Relaxed crystal structures

GaAsSe (Pnma), relaxed in rev-vdW-DF2:
{"group": "Pnma", "cell": {"a": 7.113, "b": 3.772, "c": 11.07}, "sites": [["Ga", "4c", 0.1574, 0.25, 0.0695], ["As", "4c", 0.0012, 0.25, 0.4226], ["Se", "4c", 0.0336, 0.25, 0.8523]]}

InAsS (Pnma), relaxed in rev-vdW-DF2:
{"group": "Pnma", "cell": {"a": 7.374, "b": 3.837, "c": 10.575}, "sites": [["In", "4c", 0.1544, 0.25, 0.0947], ["As", "4c", 0.0095, 0.25, 0.4197], ["S", "4c", 0.0532, 0.25, 0.8515]]}

InAsS (Pnma), relaxed in LDA:
{"group": "Pnma", "cell": {"a": 7.155, "b": 3.795, "c": 10.059}, "sites": [["In", "4c", 0.1517, 0.25, 0.1047], ["As", "4c", 0.011, 0.25, 0.4175], ["S", "4c", 0.0616, 0.25, 0.8493]]}

InSbS (Pnma), relaxed in rev-vdW-DF2:
{"group": "Pnma", "cell": {"a": 7.594, "b": 4.052, "c": 11.098}, "sites": [["In", "4c", 0.1437, 0.25, 0.0926], ["Sb", "4c", 0.0138, 0.25, 0.4078], ["S", "4c", 0.0509, 0.25, 0.8613]]}

InAsSe (Pnma), relaxed in rev-vdW-DF2:
{"group": "Pnma", "cell": {"a": 15.88, "b": 3.942, "c": 5.142}, "sites": [["In", "4c", 0.1682, 0.25, 0.1564], ["As", "4c", 0.0306, 0.25, 0.8664], ["Se", "4c", 0.3293, 0.25, 1.0072]]}
